Relaxed crystal structures

SmSI (R-3m), relaxed in rev-vdW-DF2:
{"group": "R-3m", "cell": {"a": 4.552, "c": 32.626}, "sites": [["Sm", "6c", 0, 0, 0.1117], ["S", "6c", 0, 0, 0.1982], ["I", "6c", 0, 0, 0.3838]]}

LiCuTe (R-3m), relaxed in rev-vdW-DF2:
{"group": "R-3m", "cell": {"a": 4.418, "c": 21.856}, "sites": [["Li", "6c", 0, 0, 0.3774], ["Cu", "6c", 0, 0, 0.1252], ["Te", "6c", 0, 0, 0.2476]]}

Cu2Te (Fm-3m), relaxed in rev-vdW-DF2:
{"group": "Fm-3m", "cell": {"a": 6.145}, "sites": [["Te", "4a", 0, 0, 0], ["Cu", "8c", 0.25, 0.25, 0.25]]}

SbSI (R-3m), relaxed in rev-vdW-DF2:
{"group": "R-3m", "cell": {"a": 4.054, "c": 39.037}, "sites": [["Sb", "6c", 0, 0, 0.0683], ["S", "6c", 0, 0, 0.3675], ["I", "6c", 0, 0, 0.2098]]}

SbSeI (R-3m), relaxed in rev-vdW-DF2:
{"group": "R-3m", "cell": {"a": 4.14, "c": 39.655}, "sites": [["Sb", "6c", 0, 0, 0.0711], ["Se", "6c", 0, 0, 0.3667], ["I", "6c", 0, 0, 0.2087]]}

SbSeI (R-3m), relaxed in rev-vdW-DF2:
{"group": "R-3m", "cell": {"a": 4.128, "c": 40.574}, "sites": [["Sb", "6c", 0, 0, 0.4069], ["Se", "6c", 0, 0, 0.2966], ["I", "6c", 0, 0, 0.1259]]}

SbSeCl (R-3m), relaxed in optB86b-vdW:
{"group": "R-3m", "cell": {"a": 3.996, "c": 37.154}, "sites": [["Sb", "6c", 0, 0, 0.2501], ["Se", "6c", 0, 0, 0.3741], ["Cl", "6c", 0, 0, 0.129]]}

SbSBr (R-3m), relaxed in rev-vdW-DF2:
{"group": "R-3m", "cell": {"a": 3.959, "c": 37.413}, "sites": [["Sb", "6c", 0, 0, 0.0739], ["S", "6c", 0, 0, 0.3697], ["Br", "6c", 0, 0, 0.2074]]}

InTeI (R-3m), relaxed in rev-vdW-DF2:
{"group": "R-3m", "cell": {"a": 4.394, "c": 42.745}, "sites": [["In", "6c", 0, 0, 0.0681], ["Te", "6c", 0, 0, 0.37], ["I", "6c", 0, 0, 0.1308]]}

AsSeI (R-3m), relaxed in optB86b-vdW:
{"group": "R-3m", "cell": {"a": 3.894, "c": 39.688}, "sites": [["As", "6c", 0, 0, 0.2598], ["Se", "6c", 0, 0, 0.3718], ["I", "6c", 0, 0, 0.1236]]}

NaMgAs (P4/nmm), relaxed in rev-vdW-DF2:
{"group": "P4/nmm", "origin": 2, "cell": {"a": 4.391, "c": 7.142}, "sites": [["Mg", "2a", 0.75, 0.25, 0], ["As", "2c", 0.25, 0.25, 0.218], ["Na", "2c", 0.25, 0.25, 0.6325]]}

NaMgSb (R-3m), relaxed in optB86b-vdW:
{"group": "R-3m", "cell": {"a": 4.853, "c": 25.031}, "sites": [["Na", "6c", 0, 0, 0.372], ["Mg", "6c", 0, 0, 0.126], ["Sb", "6c", 0, 0, 0.2417]]}

NaMgAs (R-3m), relaxed in rev-vdW-DF2:
{"group": "R-3m", "cell": {"a": 4.544, "c": 23.571}, "sites": [["Na", "6c", 0, 0, 0.3719], ["Mg", "6c", 0, 0, 0.1259], ["As", "6c", 0, 0, 0.2407]]}
